Relaxed structures: Pnma Co2Si(100) on Immm Rb2PtS2(001)

1 cell of Co2Si(100) on 1 of Rb2PtS2(001), with [010] along [100]; the film is strained by +4.0% and −0.5% in the plane and −0.9% along its normal. The learned potential PET-MAD placed the film on the substrate, for up to three pairs of terminations. DFT then relaxed up to 6 Å on each side of the interface, with the rest of the substrate held and the rest of the film rigid, and the same atoms of each slab alone.

The interface (20 Co, 5 Pt, 10 Rb, 10 S and 10 Si atoms), relaxed in r2SCAN+rVV10:
55
Lattice="3.6415 0 0 0 7.2623 0 0 0 50.4" pbc="T T F"
Rb 1.82 3.635 7.321
Pt 1.814 0.001 8.983
S 3.637 1.522 8.982
S 3.634 5.741 8.982
Rb 1.814 3.631 10.939
Rb 0.001 7.261 12.017
S 1.821 2.104 13.917
Pt 0 3.631 13.917
S 1.821 5.158 13.917
Rb 0 0 15.795
Rb 1.821 3.631 16.935
Pt 1.821 0 18.813
S 0 1.527 18.813
S 0 5.736 18.813
Rb 1.821 3.631 20.69
Rb 0 0 21.831
S 1.821 2.104 23.709
Pt 0 3.631 23.709
S 1.821 5.158 23.709
Rb 0.002 7.237 25.541
Rb 1.797 3.753 26.733
S 3.608 1.529 28.186
Pt 1.788 0.151 28.867
S 3.608 6.136 29.667
Rb 1.786 3.384 30.147
Co 3.608 6.408 31.883
Si 3.608 1.559 32.629
Co 3.608 3.96 32.781
Si 1.787 5.295 32.964
Co 1.787 0.321 33.268
Co 1.787 2.68 33.792
Co 3.608 6.03 34.258
Co 3.608 1.215 34.909
Si 3.608 3.603 34.994
Si 1.787 7.222 35.489
Co 1.787 4.87 35.574
Co 1.787 2.378 36.172
Co 3.608 6.454 36.637
Co 3.607 3.948 37.23
Si 3.608 1.569 37.344
Si 1.787 5.199 37.852
Co 1.787 0.334 37.96
Co 1.786 2.796 38.56
Co 3.607 6.032 38.987
Co 3.609 1.229 39.624
Si 3.607 3.613 39.646
Si 1.788 7.217 40.212
Co 1.786 4.837 40.261
Co 1.788 2.372 40.912
Co 3.607 6.334 41.413
Co 3.606 3.945 41.873
Si 3.609 1.628 42.237
Co 1.787 0.329 42.489
Si 1.786 5.217 42.543
Co 1.786 2.87 43.108

The strained slab of Pnma Co2Si(100) alone (20 Co and 10 Si atoms), relaxed in r2SCAN+rVV10:
30
Lattice="3.6415 0 0 0 7.2623 0 0 0 25.6" pbc="T T F"
Co 3.608 6.584 7.271
Si 3.608 1.626 7.84
Co 3.608 4.004 7.903
Si 1.787 5.285 8.128
Co 1.787 0.332 8.543
Co 1.787 2.695 8.983
Co 3.608 6.039 9.472
Co 3.608 1.227 10.129
Si 3.608 3.619 10.156
Si 1.787 7.253 10.747
Co 1.787 4.885 10.769
Co 1.787 2.404 11.38
Co 3.608 6.454 11.843
Co 3.607 3.964 12.422
Si 3.608 1.585 12.549
Si 1.787 5.215 13.056
Co 1.787 0.35 13.165
Co 1.786 2.812 13.765
Co 3.607 6.048 14.192
Co 3.608 1.246 14.829
Si 3.607 3.629 14.851
Si 1.788 7.233 15.417
Co 1.786 4.853 15.466
Co 1.788 2.388 16.117
Co 3.607 6.35 16.618
Co 3.606 3.961 17.078
Si 3.609 1.644 17.442
Co 1.787 0.345 17.694
Si 1.786 5.233 17.748
Co 1.786 2.886 18.312

The interface (20 Co, 5 Pt, 10 Rb, 10 S and 10 Si atoms), relaxed in r2SCAN+rVV10:
55
Lattice="3.6415 0 0 0 7.2623 0 0 0 50.4" pbc="T T F"
Rb 1.82 3.635 7.038
Pt 1.814 0.001 8.701
S 3.637 1.522 8.699
S 3.634 5.741 8.699
Rb 1.814 3.631 10.656
Rb 0.001 7.261 11.735
S 1.821 2.104 13.634
Pt 0 3.631 13.634
S 1.821 5.158 13.634
Rb 0 0 15.512
Rb 1.821 3.631 16.653
Pt 1.821 0 18.53
S 0 1.527 18.53
S 0 5.736 18.53
Rb 1.821 3.631 20.408
Rb 0 0 21.548
S 1.821 2.104 23.426
Pt 0 3.631 23.426
S 1.821 5.158 23.426
Rb 3.64 7.26 25.306
Rb 1.822 3.634 26.443
S 3.64 1.5 28.314
S 3.64 5.757 28.322
Pt 1.819 7.26 28.335
Rb 1.815 3.614 30.097
Co 1.769 1.124 32.534
Si 1.768 6.123 32.605
Si 3.59 2.353 33.043
Co 3.589 4.805 33.209
Co 3.589 7.174 33.694
Co 1.769 3.263 34.035
Si 1.768 0.853 34.813
Co 1.768 5.699 34.818
Co 3.589 2.074 35.439
Si 3.589 4.446 35.396
Co 3.589 6.846 36.079
Co 1.768 3.633 36.467
Co 1.768 1.145 37.089
Si 1.768 6.042 37.239
Si 3.589 2.396 37.715
Co 3.589 4.794 37.823
Co 3.589 0.012 38.457
Co 1.767 3.192 38.824
Co 1.769 5.708 39.48
Si 1.768 0.817 39.591
Si 3.59 4.44 40.036
Co 3.588 2.058 40.21
Co 3.59 6.831 40.843
Co 1.769 3.619 41.147
Co 1.767 1.185 41.841
Co 3.588 4.78 42.333
Si 1.768 6.12 42.307
Si 3.587 2.369 42.563
Co 3.587 0.041 43.086
Co 1.766 3.524 43.372

The strained slab of Pnma Co2Si(100) alone (20 Co and 10 Si atoms), relaxed in r2SCAN+rVV10:
30
Lattice="3.6415 0 0 0 7.2623 0 0 0 24" pbc="T T F"
Co 1.766 1.141 6.584
Si 1.767 6.138 6.642
Si 3.587 2.372 7.073
Co 3.587 4.811 7.238
Co 3.587 7.182 7.741
Co 1.767 3.27 8.083
Si 1.767 0.853 8.854
Co 1.767 5.7 8.853
Si 3.587 4.445 9.425
Co 3.588 2.075 9.48
Co 3.587 6.846 10.118
Co 1.767 3.639 10.507
Co 1.767 1.151 11.13
Si 1.767 6.048 11.278
Si 3.587 2.402 11.755
Co 3.588 4.799 11.863
Co 3.587 0.017 12.497
Co 1.766 3.197 12.864
Co 1.768 5.713 13.52
Si 1.766 0.822 13.63
Si 3.588 4.445 14.076
Co 3.586 2.063 14.25
Co 3.589 6.837 14.883
Co 1.767 3.624 15.187
Co 1.765 1.191 15.88
Si 1.767 6.126 16.347
Co 3.587 4.785 16.372
Si 3.586 2.374 16.602
Co 3.586 0.046 17.126
Co 1.765 3.53 17.412

The interface (20 Co, 5 Pt, 10 Rb, 10 S and 10 Si atoms), relaxed in r2SCAN+rVV10:
55
Lattice="3.6415 0 0 0 7.2623 0 0 0 50.4" pbc="T T F"
Rb 1.82 3.635 7.168
Pt 1.814 0.001 8.831
S 3.637 1.522 8.829
S 3.634 5.741 8.829
Rb 1.814 3.631 10.786
Rb 0.001 7.261 11.865
S 1.821 2.104 13.764
Pt 0 3.631 13.764
S 1.821 5.158 13.764
Rb 0 0 15.642
Rb 1.821 3.631 16.782
Pt 1.821 0 18.66
S 0 1.527 18.66
S 0 5.736 18.66
Rb 1.821 3.631 20.538
Rb 0 0 21.678
S 1.821 2.104 23.556
Pt 0 3.631 23.556
S 1.821 5.158 23.556
Rb 3.64 7.191 25.237
Rb 1.824 3.608 26.564
S 0.01 1.099 28.047
Pt 1.831 7.011 28.799
S 0.01 5.674 29.549
Rb 1.831 3.048 29.835
Co 1.832 0.222 31.337
Co 0.011 5.467 31.79
Si 0.011 0.453 32.57
Co 0.011 2.808 32.574
Si 1.831 4.066 32.854
Co 1.831 6.281 33.281
Co 1.831 1.485 33.663
Co 0.011 4.782 34.134
Si 0.011 2.358 34.846
Co 0.011 7.237 34.816
Co 1.831 3.608 35.437
Si 1.831 6.001 35.471
Co 1.832 1.141 36.076
Co 0.011 5.155 36.508
Co 0.01 2.676 37.126
Si 0.011 0.28 37.234
Si 1.832 3.92 37.723
Co 1.831 6.304 37.85
Co 1.831 1.502 38.473
Co 0.011 4.737 38.859
Si 0.01 2.307 39.55
Co 0.01 7.191 39.504
Co 1.831 3.558 40.128
Si 1.831 5.978 40.12
Co 1.83 1.144 40.893
Co 0.008 5.056 41.253
Co 0.01 2.688 41.747
Si 0.011 0.246 41.876
Si 1.831 3.995 42.332
Co 1.831 6.272 42.398

The strained slab of Pnma Co2Si(100) alone (20 Co and 10 Si atoms), relaxed in r2SCAN+rVV10:
30
Lattice="3.6415 0 0 0 7.2623 0 0 0 24" pbc="T T F"
Co 1.782 0.647 6.579
Co 3.603 4.444 6.842
Si 3.603 6.77 7.381
Si 1.782 3.248 7.601
Co 3.603 1.91 7.653
Co 1.782 5.596 8.111
Co 1.782 0.748 8.811
Co 3.603 3.981 9.103
Co 3.603 6.457 9.754
Si 3.603 1.58 9.92
Si 1.782 5.199 10.34
Co 1.782 2.843 10.47
Co 1.782 0.319 11.123
Co 3.603 4.422 11.493
Co 3.602 1.918 12.14
Si 3.603 6.784 12.248
Si 1.782 3.162 12.737
Co 1.781 5.546 12.864
Co 1.781 0.743 13.487
Co 3.603 3.978 13.873
Co 3.601 6.433 14.518
Si 3.602 1.549 14.564
Co 1.781 2.8 15.142
Si 1.782 5.219 15.134
Co 1.781 0.385 15.907
Co 3.6 4.298 16.267
Co 3.602 1.929 16.761
Si 3.603 6.75 16.89
Si 1.781 3.237 17.346
Co 1.781 5.513 17.413
